Relaxed crystal structures

In9Se8 (P63/mmc), no spin, relaxed in r2SCAN+rVV10:
{"group": "P6_3/mmc", "cell": {"a": 8.123, "c": 18.662}, "sites": [["In", "2a", 0, 0, 0], ["In", "12k", 0.8311, 0.1689, 0.175], ["In", "4f", "1/3", "2/3", 0.1753], ["Se", "12k", 0.1653, 0.8347, 0.1068], ["Se", "4f", "2/3", "1/3", 0.1052]]}

In9Se8 (R-3m), relaxed in r2SCAN+rVV10:
{"group": "R-3m", "cell": {"a": 8.134, "c": 27.992}, "sites": [["In", "3a", 0, 0, 0], ["In", "18h", 0.832, 0.168, 0.1166], ["In", "6c", 0, 0, 0.45], ["Se", "18h", 0.1648, 0.8352, 0.0708], ["Se", "6c", 0, 0, 0.2625]]}

Bi8InSe12 (P-3m1), relaxed in r2SCAN+rVV10:
{"group": "P-3m1", "cell": {"a": 8.437, "c": 10.215}, "sites": [["In", "1a", 0, 0, 0], ["Se", "6i", 0.1673, 0.8327, 0.1666], ["Se", "2d", "2/3", "1/3", 0.1666], ["Bi", "6i", 0.8321, 0.1679, 0.3157], ["Bi", "2d", "1/3", "2/3", 0.3192], ["Se", "1b", 0, 0, 0.5], ["Se", "3f", 0.5, 0, 0.5]]}

In3Se4 (P-3m1), relaxed in r2SCAN+rVV10:
{"group": "P-3m1", "cell": {"a": 7.951, "c": 9.767}, "sites": [["In", "1a", 0, 0, 0], ["Se", "6i", 0.166, 0.834, 0.1697], ["Se", "2d", "2/3", "1/3", 0.1713], ["In", "6i", 0.8314, 0.1686, 0.3148], ["In", "2d", "1/3", "2/3", 0.3238], ["Se", "1b", 0, 0, 0.5], ["Se", "3f", 0.5, 0, 0.5]]}

In3Se4 (R-3m), relaxed in r2SCAN+rVV10:
{"group": "R-3m", "cell": {"a": 7.928, "c": 30.71}, "sites": [["In", "3a", 0, 0, 0], ["Se", "18h", 0.1658, 0.8342, 0.0619], ["Se", "6c", 0, 0, 0.272], ["In", "6c", 0, 0, 0.1109], ["In", "18h", 0.502, 0.498, 0.1068], ["Se", "3b", 0, 0, 0.5], ["Se", "9d", 0.5, 0, 0.5]]}

Bi2In7Se12 (R-3m), relaxed in r2SCAN+rVV10:
{"group": "R-3m", "cell": {"a": 8.014, "c": 32.64}, "sites": [["In", "3a", 0, 0, 0], ["Se", "18h", 0.1731, 0.8269, 0.0652], ["Se", "6c", 0, 0, 0.2652], ["Bi", "6c", 0, 0, 0.1104], ["In", "18h", 0.5013, 0.4987, 0.11], ["Se", "3b", 0, 0, 0.5], ["Se", "9d", 0.5, 0, 0.5]]}

Bi2In11Se16 (R-3m), relaxed in r2SCAN+rVV10:
{"group": "R-3m", "cell": {"a": 8.071, "c": 43.015}, "sites": [["In", "3a", 0, 0, 0], ["Se", "18h", 0.8297, 0.1703, 0.051], ["Se", "6c", 0, 0, 0.3854], ["Bi", "6c", 0, 0, 0.0842], ["In", "18h", 0.4972, 0.5028, 0.0845], ["Se", "18h", 0.1731, 0.8269, 0.129], ["Se", "6c", 0, 0, 0.2061], ["In", "3b", 0, 0, 0.5], ["In", "9d", 0.5, 0, 0.5]]}

Bi2In13Se21 (R-3), relaxed in r2SCAN+rVV10:
{"group": "R-3", "cell": {"a": 10.584, "c": 29.348}, "sites": [["In", "3a", 0, 0, 0], ["Se", "18f", 0.2356, 0.0495, 0.0578], ["Se", "18f", 0.5157, 0.903, 0.0542], ["Se", "6c", 0, 0, 0.2744], ["Bi", "6c", 0, 0, 0.1161], ["In", "18f", 0.2779, 0.8446, 0.1025], ["In", "18f", 0.6992, 0.1327, 0.1038], ["Se", "3b", 0, 0, 0.5], ["Se", "18f", 0.211, 0.2594, 0.1681]]}

Bi2In7Se12 (R-3m), no spin, relaxed in r2SCAN+rVV10:
{"group": "R-3m", "cell": {"a": 8.014, "c": 32.64}, "sites": [["In", "3a", 0, 0, 0], ["Se", "18h", 0.1731, 0.8269, 0.0652], ["Se", "6c", 0, 0, 0.2652], ["Bi", "6c", 0, 0, 0.1104], ["In", "18h", 0.5013, 0.4987, 0.11], ["Se", "3b", 0, 0, 0.5], ["Se", "9d", 0.5, 0, 0.5]]}

In5Se7 (R-3), relaxed in r2SCAN+rVV10:
{"group": "R-3", "cell": {"a": 10.495, "c": 28.914}, "sites": [["In", "3a", 0, 0, 0], ["Se", "18f", 0.2289, 0.0459, 0.0585], ["Se", "18f", 0.5221, 0.9053, 0.0537], ["Se", "6c", 0, 0, 0.2795], ["In", "6c", 0, 0, 0.1164], ["In", "18f", 0.2826, 0.8487, 0.102], ["In", "18f", 0.7055, 0.1398, 0.1022], ["Se", "3b", 0, 0, 0.5], ["Se", "18f", 0.1998, 0.2425, 0.1698]]}

Bi2In13Se21 (R-3), relaxed in r2SCAN:
{"group": "R-3", "cell": {"a": 10.601, "c": 33.482}, "sites": [["In", "3a", 0, 0, 0], ["Se", "18f", 0.2403, 0.0478, 0.0691], ["Se", "18f", 0.521, 0.9033, 0.0699], ["Se", "6c", 0, 0, 0.2595], ["Bi", "6c", 0, 0, 0.1141], ["In", "18f", 0.2841, 0.852, 0.111], ["In", "18f", 0.71, 0.1368, 0.1114], ["Se", "3b", 0, 0, 0.5], ["Se", "18f", 0.2115, 0.2558, 0.1678]]}

Bi2In13Se21 (P-3), relaxed in r2SCAN+rVV10:
{"group": "P-3", "cell": {"a": 10.566, "c": 9.689}, "sites": [["In", "1a", 0, 0, 0], ["Se", "6g", 0.2344, 0.0485, 0.1706], ["Se", "6g", 0.5318, 0.9115, 0.157], ["Se", "2d", "2/3", "1/3", 0.1693], ["In", "6g", 0.759, 0.95, 0.3168], ["In", "6g", 0.4829, 0.0964, 0.3138], ["Bi", "2d", "1/3", "2/3", 0.2974], ["Se", "1b", 0, 0, 0.5], ["Se", "6g", 0.2841, 0.8696, 0.5026]]}
